Relaxed structures: R-3m RbNdS2(10-14) on F-43m LiAlGe(110)

2 cells of RbNdS2(10-14) on 3 of LiAlGe(110), with [1-210] along [1-10]; the film is strained by +0.3% and −1.3% in the plane and +0.6% along its normal. The learned potential PET-MAD placed the film on the substrate, for up to three pairs of terminations. DFT then relaxed up to 6 Å on each side of the interface, with the rest of the substrate held and the rest of the film rigid, and the same atoms of each slab alone.

The interface (33 Al, 33 Ge, 33 Li, 12 Nd, 12 Rb and 24 S atoms), relaxed in r2SCAN+rVV10:
147
Lattice="4.2082 0 0 0 17.8538 0 0 0 53.76" pbc="T T F"
Li 4.207 5.789 6.789
Li 4.207 11.741 6.789
Li 4.207 17.692 6.789
Ge 2.103 1.437 7.011
Ge 2.103 7.388 7.011
Ge 2.103 13.34 7.011
Al 4.208 2.587 7.57
Al 4.208 8.538 7.57
Al 4.208 14.489 7.57
Al 2.105 0.063 9.155
Ge 0.001 4.513 9.196
Al 2.105 6.014 9.155
Ge 0.001 10.464 9.196
Al 2.105 11.966 9.155
Ge 0.001 16.416 9.196
Li 2.104 3.006 9.255
Li 2.104 8.957 9.255
Li 2.104 14.908 9.255
Ge 2.104 1.478 11.34
Al 0 2.965 11.312
Li 0.001 5.945 11.322
Ge 2.104 7.429 11.34
Al 0 8.917 11.312
Li 0.001 11.896 11.322
Ge 2.104 13.38 11.34
Al 0 14.868 11.312
Li 0.001 17.848 11.322
Al 2.104 0 13.422
Li 2.104 2.976 13.422
Ge 0 4.464 13.422
Al 2.104 5.951 13.422
Li 2.104 8.927 13.422
Ge 0 10.415 13.422
Al 2.104 11.903 13.422
Li 2.104 14.878 13.422
Ge 0 16.366 13.422
Li 0 0 15.527
Ge 2.104 1.488 15.527
Al 0 2.976 15.527
Li 0 5.951 15.527
Ge 2.104 7.439 15.527
Al 0 8.927 15.527
Li 0 11.903 15.527
Ge 2.104 13.39 15.527
Al 0 14.878 15.527
Al 2.104 0 17.631
Li 2.104 2.976 17.631
Ge 0 4.464 17.631
Al 2.104 5.951 17.631
Li 2.104 8.927 17.631
Ge 0 10.415 17.631
Al 2.104 11.903 17.631
Li 2.104 14.878 17.631
Ge 0 16.366 17.631
Li 0 0 19.735
Ge 2.104 1.488 19.735
Al 0 2.976 19.735
Li 0 5.951 19.735
Ge 2.104 7.439 19.735
Al 0 8.927 19.735
Li 0 11.903 19.735
Ge 2.104 13.39 19.735
Al 0 14.878 19.735
Al 2.104 0 21.839
Li 2.104 2.976 21.839
Ge 0 4.464 21.839
Al 2.104 5.951 21.839
Li 2.104 8.927 21.839
Ge 0 10.415 21.839
Al 2.104 11.903 21.839
Li 2.104 14.878 21.839
Ge 0 16.366 21.839
Ge 2.104 7.408 23.941
Al 0 8.904 23.935
Li 0 11.94 23.909
Ge 2.104 13.412 23.916
Ge 2.104 1.479 23.962
Al 0 2.961 23.96
Li 0 5.914 23.971
Al 0 14.883 23.962
Li 0 17.811 23.985
Li 2.104 9.049 25.896
Li 2.104 2.995 26.011
Ge 0 10.536 26.011
Al 2.104 11.973 26.045
Al 2.104 5.996 26.113
Li 2.104 14.818 26.133
Ge 0 16.335 26.119
Al 2.104 17.82 26.081
Ge 0 4.534 26.185
Al 0 8.739 27.654
Al 0 2.616 27.79
Ge 2.104 7.54 28.142
Ge 2.103 13.225 28.165
Al 4.208 14.606 28.165
Ge 2.104 1.409 28.275
Li 0 17.576 28.358
Li 4.207 11.618 28.825
Li 0 6.191 28.942
S 0 15.924 30.217
Rb 2.104 4.066 31.092
Nd 2.104 8.435 31.146
Nd 2.104 17.715 31.105
S 0 6.568 31.265
S 0 10.48 31.268
Rb 2.106 13.214 31.373
S 0 1.636 31.52
S 2.103 17.398 33.939
S 2.103 8.571 34.026
Nd 4.207 10.442 34.208
Nd 4.207 1.513 34.293
Rb 4.207 14.931 34.346
Rb 0 6.001 34.36
S 2.103 3.42 34.519
S 2.103 12.403 34.508
S 0 1.421 37.121
S 0 10.348 37.121
Nd 2.102 3.408 37.355
Rb 2.102 7.874 37.357
Nd 2.102 12.335 37.355
Rb 2.102 16.801 37.357
S 4.204 5.4 37.592
S 4.204 14.327 37.592
S 2.104 3.342 40.207
S 2.104 12.269 40.207
Rb 4.206 0.868 40.443
Nd 4.206 5.329 40.441
Rb 4.206 9.795 40.443
Nd 4.206 14.256 40.441
S 2.1 7.321 40.678
S 2.1 16.248 40.678
S 4.206 5.378 43.374
S 4.206 14.305 43.374
Rb 2.103 2.887 43.571
Nd 2.1 7.31 43.598
Rb 2.103 11.814 43.571
Nd 2.1 16.237 43.598
S 4.202 0.373 43.744
S 4.202 9.3 43.744
Nd 4.203 0.543 46.545
S 2.101 7.472 46.486
Nd 4.203 9.47 46.545
S 2.101 16.399 46.486
Rb 4.207 4.92 46.848
Rb 4.207 13.847 46.848
S 2.099 2.358 46.852
S 2.099 11.285 46.852

The strained slab of R-3m RbNdS2(10-14) alone (12 Nd, 12 Rb and 24 S atoms), relaxed in r2SCAN+rVV10:
48
Lattice="4.2082 0 0 0 17.8538 0 0 0 30.24" pbc="T T F"
Rb 2.1 4.055 7.2
Rb 2.1 12.982 7.201
S 4.204 6.661 7.252
S 4.204 15.588 7.252
S 4.204 1.493 7.63
Nd 2.1 8.451 7.627
S 4.204 10.42 7.63
Nd 2.1 17.378 7.627
S 2.1 8.591 10.352
S 2.1 17.518 10.352
Nd 4.204 1.63 10.478
Rb 4.204 6.032 10.504
Nd 4.204 10.557 10.478
Rb 4.204 14.959 10.504
S 2.1 3.527 10.703
S 2.1 12.454 10.703
S 4.206 1.557 13.347
S 4.206 10.484 13.347
Nd 2.099 3.544 13.581
Rb 2.1 8.01 13.582
Nd 2.099 12.47 13.581
Rb 2.1 16.936 13.582
S 4.201 5.535 13.818
S 4.201 14.462 13.818
S 2.102 3.478 16.432
S 2.102 12.405 16.432
Rb 4.204 1.004 16.668
Nd 4.204 5.465 16.666
Rb 4.204 9.931 16.668
Nd 4.204 14.392 16.666
S 2.097 7.456 16.903
S 2.097 16.383 16.903
S 4.204 5.514 19.599
S 4.204 14.441 19.599
Rb 2.1 3.023 19.796
Nd 2.098 7.446 19.823
Rb 2.1 11.949 19.796
Nd 2.098 16.373 19.823
S 4.199 0.508 19.969
S 4.199 9.435 19.969
S 2.099 7.607 22.711
S 2.099 16.534 22.711
Nd 4.2 0.679 22.77
Nd 4.2 9.605 22.77
S 2.096 2.493 23.078
Rb 4.205 5.056 23.073
S 2.096 11.42 23.078
Rb 4.205 13.982 23.073
